Relaxed surfaces of Ba12V4O19 (C2/m)

Miller indices refer to the conventional cell with roughly a = 10.4 Å, b = 12.1 Å, c = 10.4 Å, beta = 90.1°. A slab's termination, or an adsorbate's site, needn't be the most stable one. Unless it was free, the lattice is the bulk crystal's, which may come from another functional.

A (110) slab (24 Ba, 38 O and 8 V atoms, net moment 10 μB), relaxed in r2SCAN with the first 29 atoms held:
70
Lattice="7.8545 0 0 0.0274 10.2776 0 0 0 31.3848" pbc="T T F"
O 0.344 6.306 12.958
O 0.299 9.116 12.98
Ba 2.886 7.825 13.13
O 5.519 7.564 13.368
O 3.343 0.012 13.686
V 7.273 2.611 13.68
V 7.296 7.691 13.693
O 1.195 2.737 14.004
Ba 3.829 2.476 14.242
O 6.415 1.186 14.393
O 6.371 3.996 14.414
O 7.339 7.749 15.501
Ba 5.051 9.549 15.64
Ba 1.043 0.018 15.667
Ba 0.998 5.157 15.718
Ba 5.08 5.908 15.685
O 2.729 7.572 15.771
O 3.589 1.193 16.826
O 3.626 4.003 16.777
Ba 6.197 2.556 16.993
O 0.979 2.569 17.253
O 6.687 0.024 17.57
V 2.761 2.623 17.565
O 6.701 5.163 17.57
V 2.786 7.703 17.575
O 4.568 7.757 17.886
Ba 7.204 7.77 18.147
O 1.958 9.133 18.314
O 1.921 6.322 18.362
Ba 6.04 5.75 8.024
O 3.344 7.716 8.341
Ba 2.714 10.265 8.295
Ba 7.326 2.224 9.103
O 5.055 3.921 9.32
O 4.852 1.142 9.43
O 2.268 2.384 9.51
O 0.508 10.178 9.563
O 7.679 5.235 9.711
V 3.989 2.634 9.895
V 3.961 7.627 9.938
O 5.727 7.495 10.077
Ba 0.501 7.756 10.261
O 3.269 9.108 10.735
O 3.265 6.316 10.957
Ba 1.572 4.435 11.426
O 3.898 2.823 11.69
Ba 5.724 5.109 11.703
Ba 1.674 0.776 11.789
Ba 5.578 10.264 11.775
O 7.234 2.439 11.864
Ba 4.46 0.058 19.408
O 2.785 2.812 19.395
Ba 4.555 5.119 19.411
Ba 0.479 0.782 19.534
Ba 0.445 4.446 19.468
O 6.16 2.589 19.584
O 7.008 9.035 20.483
O 6.875 6.264 20.772
Ba 1.737 8.024 21.008
O 4.347 8.136 21.011
V 6.069 7.783 21.335
V 6.049 2.588 21.392
O 2.331 0.047 21.572
O 7.726 3.042 21.83
O 5.114 1.172 21.877
O 4.987 3.96 21.874
Ba 2.66 2.543 22.098
O 6.086 7.673 23.09
Ba 6.767 5.206 23.26
Ba 4.227 9.584 23.28
